Relaxed crystal structures

Sr6Fe(CN2)2N3 (P21212), relaxed in r2SCAN:
{"group": "P2_12_12", "cell": {"a": 9.91, "b": 14.722, "c": 3.851}, "sites": [["Sr", "4c", 0.0712, 0.3903, 0.4457], ["Sr", "4c", 0.099, 0.8333, 0.9858], ["Sr", "4c", 0.244, 0.5572, 0.9459], ["Fe", "2a", 0, 0, 0.5182], ["C", "4c", 0.2266, 0.2195, 0.6794], ["N", "2b", 0, 0.5, 0.9384], ["N", "4c", 0.1333, 0.2484, 0.8591], ["N", "4c", 0.1681, 0.9448, 0.5221], ["N", "4c", 0.1712, 0.6922, 0.4713]]}

Gd2(CN2)NBr (Cmmm), relaxed in r2SCAN:
{"group": "Cmmm", "cell": {"a": 9.314, "b": 13.211, "c": 3.777}, "sites": [["Gd", "4g", 0.2187, 0, 0], ["Gd", "4j", 0, 0.3668, 0.5], ["C", "4e", 0.25, 0.25, 0], ["N", "4h", 0.3463, 0, 0.5], ["N", "8p", 0.1705, 0.324, 0], ["Br", "4j", 0, 0.1267, 0.5]]}

Tb2(CN2)NBr (Cmmm), relaxed in r2SCAN:
{"group": "Cmmm", "cell": {"a": 9.246, "b": 13.127, "c": 3.746}, "sites": [["Tb", "4g", 0.2191, 0, 0], ["Tb", "4j", 0, 0.3675, 0.5], ["C", "4e", 0.25, 0.25, 0], ["N", "4h", 0.3459, 0, 0.5], ["N", "8p", 0.1696, 0.3243, 0], ["Br", "4j", 0, 0.1268, 0.5]]}

Gd(CN2)Cl (P21/m), relaxed in r2SCAN:
{"group": "P2_1/m", "cell": {"a": 5.32, "b": 3.75, "c": 7.397, "beta": 98.35}, "sites": [["Gd", "2e", 0.1607, 0.25, 0.234], ["C", "2e", 0.3522, 0.25, 0.8574], ["N", "2e", 0.1267, 0.25, 0.8825], ["N", "2e", 0.5734, 0.25, 0.837], ["Cl", "2e", 0.7522, 0.25, 0.4667]]}

Tb(CN2)F (Cmcm), relaxed in r2SCAN:
{"group": "Cmcm", "cell": {"a": 3.514, "b": 9.03, "c": 7.447}, "sites": [["Tb", "4c", 0, 0.2687, 0.25], ["C", "4a", 0, 0, 0], ["N", "8f", 0, 0.1278, 0.5537], ["F", "4c", 0, 0.6088, 0.25]]}
